Relaxed surfaces of Zr2Co3Ga (P63/mmc)

Miller indices refer to the conventional cell with roughly a = 5.0 Å, c = 7.7 Å. A slab's termination, or an adsorbate's site, needn't be the most stable one. Unless it was free, the lattice is the bulk crystal's, which may come from another functional.

A (10-12) slab with CO added as an adsorbate (CCo18Ga6OZr12), relaxed in RPBE with the first 21 atoms held:
38
Lattice="5.1108 0 0 0 11.8137 0 0 0 23.5276" pbc="T T F"
Zr 0 3.107 6.521
Co 1.259 11.799 7.003
Co 3.852 11.799 7.003
Zr 2.555 9.262 7.163
Ga 0 7.785 7.345
Co 0 5.433 7.392
Ga 2.555 1.984 7.467
Zr 2.555 6.097 8.038
Co 0 10.11 8.002
Co 1.245 3.676 8.612
Co 3.865 3.676 8.612
Zr 0 1.147 8.9
Zr 2.555 11.288 9.257
Co 1.324 8.463 9.446
Co 3.787 8.463 9.446
Zr 0 5.922 9.887
Co 2.555 2.032 10.136
Ga 2.555 4.455 10.514
Ga 0 10.362 10.514
Co 2.555 6.878 10.891
Zr 0 2.988 11.141
Co 1.332 0.443 11.641
Co 3.774 0.423 11.588
Zr 2.574 9.555 11.802
Zr 0.047 7.786 12.076
Co 1.285 5.242 12.43
Co 3.915 5.236 12.395
Zr 2.534 2.718 12.95
Co 0.006 10.627 12.993
Ga 2.664 6.936 13.536
Ga 4.997 1.165 13.621
Co 0.023 3.498 13.62
Co 1.159 8.712 14.102
Co 3.733 9.053 14.216
Zr 2.249 11.253 14.316
Zr 0.105 5.867 14.505
C 0.087 10.135 14.816
O 0.691 10.763 15.804
